Relaxed structures: Pm-3m VTc(111) on P42/mnm TaO2(110)

4 cells of VTc(111) on 3 of TaO2(110), with [1-21] along [1-10]; the film is strained by +0.8% and −4.9% in the plane and +2.4% along its normal. The learned potential PET-MAD placed the film on the substrate, for up to three pairs of terminations. DFT then relaxed up to 6 Å on each side of the interface, with the rest of the substrate held and the rest of the film rigid, and the same atoms of each slab alone.

The interface (48 O, 24 Ta, 28 Tc and 28 V atoms), relaxed in r2SCAN+rVV10:
128
Lattice="0 6.9976 0 -8.5602 0 0 0 0 38.4" pbc="T T F"
O -8.555 0.004 6.667
O -5.702 0.004 6.667
O -2.848 0.004 6.667
O -7.127 2.078 7.799
O -4.274 2.078 7.799
O -1.42 2.078 7.799
O -7.128 4.9 7.78
O -4.274 4.9 7.78
O -1.421 4.9 7.78
Ta -7.128 6.985 7.92
Ta -4.274 6.985 7.92
Ta -1.421 6.985 7.92
Ta -8.549 3.491 8.238
Ta -5.696 3.491 8.238
Ta -2.842 3.491 8.238
O -8.557 6.989 9.409
O -5.704 6.989 9.409
O -2.851 6.989 9.409
O -5.707 3.501 10.085
O -2.854 3.501 10.085
O -0.001 3.501 10.085
O -7.137 1.504 11.487
O -4.284 1.504 11.487
O -1.43 1.504 11.487
O -7.134 5.492 11.492
O -4.28 5.492 11.492
O -1.427 5.492 11.492
Ta -5.707 6.996 11.548
Ta -2.853 6.996 11.548
Ta 0 6.996 11.548
Ta -7.132 3.498 11.629
Ta -4.278 3.498 11.629
Ta -1.425 3.498 11.629
O -5.707 3.499 13.077
O -2.853 3.499 13.077
O 0 3.499 13.077
O -5.707 0 13.573
O -2.853 0 13.573
O 0 0 13.573
O -1.471 1.939 14.927
O -1.48 5.089 14.94
O -7.116 2.04 14.987
O -4.347 2.024 14.961
O -7.131 4.95 15.049
O -4.319 4.961 15.027
Ta -7.141 0.035 15.103
Ta -4.336 0.029 15.097
Ta -5.709 3.519 15.094
Ta -2.75 3.491 15.106
Ta -0.161 3.496 15.097
Ta -1.307 6.994 15.096
O -2.881 0.075 16.441
O -8.539 0.104 16.606
O -5.676 6.897 16.563
O -3.143 3.3 17.033
O -8.291 3.352 17.011
O -5.699 3.385 17.041
Ta -1.442 3.635 17.913
O -1.439 5.536 18.041
O -1.471 1.643 18.51
O -7.312 5.445 18.522
O -4.117 5.431 18.474
Ta -7.004 3.377 18.565
Ta -4.396 3.38 18.632
Ta -2.782 0.002 18.676
O -7.02 1.349 18.725
O -4.42 1.305 18.685
Ta -0.112 0.026 18.787
Ta -5.714 6.644 18.832
O -0.214 3.618 19.599
O -2.675 3.66 19.676
V -5.718 1.821 20.43
V -1.514 1.982 20.509
V -3.612 5.344 20.55
O -6.59 3.648 20.556
V -7.929 5.294 20.566
Tc -1.552 6.546 21.299
Tc -3.674 2.965 21.432
Tc -5.81 6.485 21.454
Tc -8.125 2.871 21.573
V -5.795 4.145 22.249
V -7.997 0.624 22.258
V -3.679 0.671 22.254
V -1.555 4.205 22.415
Tc -5.851 1.801 23.171
Tc -1.618 1.787 23.222
Tc -7.998 5.308 23.183
Tc -3.71 5.31 23.186
V -7.983 2.973 24.101
V -3.724 2.981 24.087
V -5.84 6.48 24.076
V -1.568 6.512 24.076
Tc -7.989 0.656 24.942
Tc -5.855 4.155 24.939
Tc -3.73 0.65 24.951
Tc -1.574 4.157 24.954
V -5.848 1.838 25.835
V -1.577 1.834 25.84
V -7.989 5.339 25.829
V -3.71 5.335 25.829
Tc -7.998 2.99 26.737
Tc -3.718 2.99 26.737
Tc -5.858 6.489 26.737
Tc -1.578 6.489 26.737
V -7.999 0.669 27.613
V -3.718 0.669 27.613
V -5.858 4.168 27.613
V -1.578 4.168 27.613
Tc -5.859 1.846 28.482
Tc -1.579 1.846 28.482
Tc -7.999 5.345 28.482
Tc -3.719 5.345 28.482
V -7.999 3.023 29.384
V -3.719 3.023 29.384
V -5.859 6.522 29.384
V -1.579 6.522 29.384
Tc -7.998 0.699 30.235
Tc -3.718 0.699 30.235
Tc -5.858 4.197 30.235
Tc -1.578 4.197 30.235
V -5.858 1.871 31.054
V -1.578 1.871 31.054
V -7.999 5.37 31.054
V -3.718 5.37 31.054
Tc -7.999 3.052 31.805
Tc -3.719 3.052 31.805
Tc -5.859 6.551 31.805
Tc -1.579 6.551 31.805

The strained slab of Pm-3m VTc(111) alone (28 Tc and 28 V atoms), relaxed in r2SCAN+rVV10:
56
Lattice="0 6.9976 0 -8.5602 0 0 0 0 24" pbc="T T F"
V -5.836 1.792 6.446
V -1.556 1.792 6.446
V -7.976 5.291 6.446
V -3.696 5.291 6.446
Tc -7.976 2.955 7.173
Tc -3.696 2.955 7.173
Tc -5.836 6.454 7.173
Tc -1.556 6.454 7.173
V -7.976 0.637 7.921
V -3.696 0.637 7.921
V -5.836 4.135 7.921
V -1.556 4.135 7.921
Tc -5.836 1.799 8.876
Tc -1.556 1.799 8.876
Tc -7.976 5.298 8.876
Tc -3.696 5.298 8.876
V -7.976 2.965 9.746
V -3.696 2.965 9.746
V -5.836 6.464 9.746
V -1.556 6.464 9.746
Tc -7.976 0.649 10.653
Tc -3.696 0.649 10.653
Tc -5.836 4.147 10.653
Tc -1.556 4.147 10.653
V -5.836 1.824 11.515
V -1.556 1.824 11.515
V -7.976 5.323 11.515
V -3.696 5.323 11.515
Tc -7.976 2.985 12.432
Tc -3.696 2.985 12.432
Tc -5.836 6.483 12.432
Tc -1.556 6.483 12.432
V -7.977 0.663 13.308
V -3.696 0.663 13.308
V -5.836 4.162 13.308
V -1.556 4.162 13.308
Tc -5.837 1.84 14.177
Tc -1.557 1.84 14.177
Tc -7.977 5.339 14.177
Tc -3.697 5.339 14.177
V -7.977 3.017 15.079
V -3.697 3.017 15.079
V -5.837 6.516 15.079
V -1.557 6.516 15.079
Tc -7.976 0.693 15.931
Tc -3.696 0.693 15.931
Tc -5.836 4.191 15.931
Tc -1.556 4.191 15.931
V -5.836 1.865 16.749
V -1.556 1.865 16.749
V -7.977 5.364 16.749
V -3.696 5.364 16.749
Tc -7.977 3.046 17.5
Tc -3.697 3.046 17.5
Tc -5.837 6.545 17.5
Tc -1.557 6.545 17.5

The interface (48 O, 24 Ta, 28 Tc and 28 V atoms), relaxed in r2SCAN+rVV10:
128
Lattice="0 6.9976 0 -8.5602 0 0 0 0 40.32" pbc="T T F"
O -8.555 0.004 7.428
O -5.702 0.004 7.428
O -2.848 0.004 7.428
O -7.128 4.9 8.542
O -4.274 4.9 8.542
O -1.421 4.9 8.542
O -7.127 2.078 8.561
O -4.274 2.078 8.561
O -1.42 2.078 8.561
Ta -7.128 6.985 8.681
Ta -4.274 6.985 8.681
Ta -1.421 6.985 8.681
Ta -8.549 3.491 9
Ta -5.696 3.491 9
Ta -2.842 3.491 9
O -8.557 6.989 10.17
O -5.704 6.989 10.17
O -2.851 6.989 10.17
O -5.707 3.501 10.847
O -2.854 3.501 10.847
O -0.001 3.501 10.847
O -7.137 1.504 12.249
O -4.284 1.504 12.249
O -1.43 1.504 12.249
O -7.134 5.492 12.253
O -4.28 5.492 12.253
O -1.427 5.492 12.253
Ta -5.707 6.996 12.309
Ta -2.853 6.996 12.309
Ta 0 6.996 12.309
Ta -7.132 3.498 12.39
Ta -4.278 3.498 12.39
Ta -1.425 3.498 12.39
O -5.707 3.499 13.838
O -2.853 3.499 13.838
O 0 3.499 13.838
O -5.707 0 14.335
O -2.853 0 14.335
O 0 0 14.335
O -4.295 2.016 15.79
O -1.417 1.984 15.796
O -7.142 2.076 15.805
Ta -2.832 3.504 15.833
Ta -0.089 3.506 15.824
O -7.146 4.928 15.802
O -4.291 4.988 15.787
O -1.419 5.016 15.814
Ta -7.234 0.004 15.874
Ta -4.168 0.002 15.867
Ta -1.445 0.007 15.871
Ta -5.647 3.503 15.868
O -5.718 6.986 17.011
O -8.54 0.002 17.341
O -2.866 6.997 17.363
O -8.512 3.475 17.825
O -5.709 3.512 17.841
O -2.917 3.477 17.833
O -7.141 1.468 19.145
O -4.283 1.468 19.146
Ta -1.429 3.131 19.064
O -7.284 5.448 19.105
O -4.142 5.446 19.108
O -1.426 1.294 19.236
Ta -7.051 3.491 19.386
Ta -4.371 3.489 19.397
Ta -8.288 6.894 19.519
Ta -3.135 6.892 19.514
O -1.431 5.766 19.582
O -2.677 3.461 20.512
O -0.183 3.463 20.51
Ta -5.713 1.236 20.676
O -5.716 4.386 20.693
Tc -1.431 6.002 21.693
Tc -5.713 6.04 21.845
Tc -7.814 2.393 21.98
Tc -3.61 2.39 21.982
V -5.712 3.589 22.491
V -7.891 0.086 22.581
V -3.534 0.086 22.582
V -1.433 3.755 22.589
Tc -1.432 1.277 23.549
Tc -7.87 4.797 23.54
Tc -3.556 4.797 23.54
Tc -5.713 1.294 23.593
V -5.713 5.955 24.337
V -7.852 2.461 24.402
V -3.573 2.461 24.402
V -1.433 5.991 24.414
Tc -7.853 0.134 25.312
Tc -3.573 0.134 25.311
Tc -5.713 3.644 25.29
Tc -1.433 3.651 25.292
V -5.712 1.311 26.145
V -7.846 4.806 26.145
V -3.579 4.807 26.145
V -1.432 1.323 26.156
Tc -5.713 5.99 27.049
Tc -7.852 2.485 27.055
Tc -3.574 2.485 27.055
Tc -1.433 5.984 27.057
V -7.852 0.15 27.948
V -3.572 0.15 27.948
V -5.712 3.649 27.948
V -1.432 3.649 27.948
Tc -5.713 1.332 28.829
Tc -1.433 1.332 28.829
Tc -7.853 4.831 28.829
Tc -3.573 4.831 28.829
V -7.854 2.509 29.665
V -3.574 2.509 29.665
V -5.714 6.007 29.665
V -1.434 6.007 29.665
Tc -7.854 0.18 30.578
Tc -3.574 0.18 30.578
Tc -5.714 3.679 30.578
Tc -1.434 3.679 30.578
V -5.712 1.342 31.509
V -1.431 1.342 31.509
V -7.852 4.841 31.509
V -3.572 4.841 31.509
Tc -7.855 2.529 32.251
Tc -3.575 2.529 32.251
Tc -5.715 6.028 32.251
Tc -1.435 6.028 32.251
V -7.852 0.2 33.004
V -3.572 0.2 33.004
V -5.712 3.699 33.004
V -1.432 3.699 33.004

The strained slab of Pm-3m VTc(111) alone (28 Tc and 28 V atoms), relaxed in r2SCAN+rVV10:
56
Lattice="0 6.9976 0 -8.5602 0 0 0 0 24" pbc="T T F"
Tc -7.843 2.46 6.466
Tc -3.563 2.459 6.466
Tc -5.703 5.958 6.466
Tc -1.422 5.958 6.466
V -7.843 0.155 7.19
V -3.563 0.155 7.19
V -5.703 3.654 7.19
V -1.423 3.654 7.19
Tc -5.703 1.33 7.976
Tc -1.423 1.33 7.976
Tc -7.843 4.829 7.977
Tc -3.563 4.829 7.976
V -7.843 2.498 8.85
V -3.563 2.498 8.85
V -5.703 5.996 8.849
V -1.423 5.997 8.85
Tc -7.843 0.153 9.745
Tc -3.563 0.153 9.745
Tc -5.703 3.651 9.745
Tc -1.423 3.651 9.745
V -5.703 1.329 10.662
V -1.423 1.329 10.662
V -7.843 4.828 10.662
V -3.563 4.828 10.662
Tc -7.843 2.506 11.533
Tc -3.563 2.506 11.533
Tc -5.703 6.004 11.533
Tc -1.423 6.004 11.533
V -7.843 0.166 12.443
V -3.563 0.166 12.443
V -5.703 3.665 12.443
V -1.423 3.665 12.443
Tc -5.704 1.348 13.324
Tc -1.424 1.348 13.324
Tc -7.844 4.847 13.324
Tc -3.564 4.847 13.324
V -7.844 2.524 14.16
V -3.564 2.524 14.16
V -5.704 6.023 14.16
V -1.424 6.023 14.16
Tc -7.844 0.195 15.072
Tc -3.564 0.195 15.072
Tc -5.704 3.694 15.072
Tc -1.424 3.694 15.072
V -5.702 1.358 16.004
V -1.422 1.358 16.004
V -7.842 4.857 16.004
V -3.562 4.857 16.004
Tc -7.845 2.545 16.745
Tc -3.565 2.545 16.745
Tc -5.705 6.044 16.745
Tc -1.425 6.044 16.745
V -7.843 0.216 17.499
V -3.563 0.216 17.499
V -5.703 3.715 17.499
V -1.423 3.715 17.499
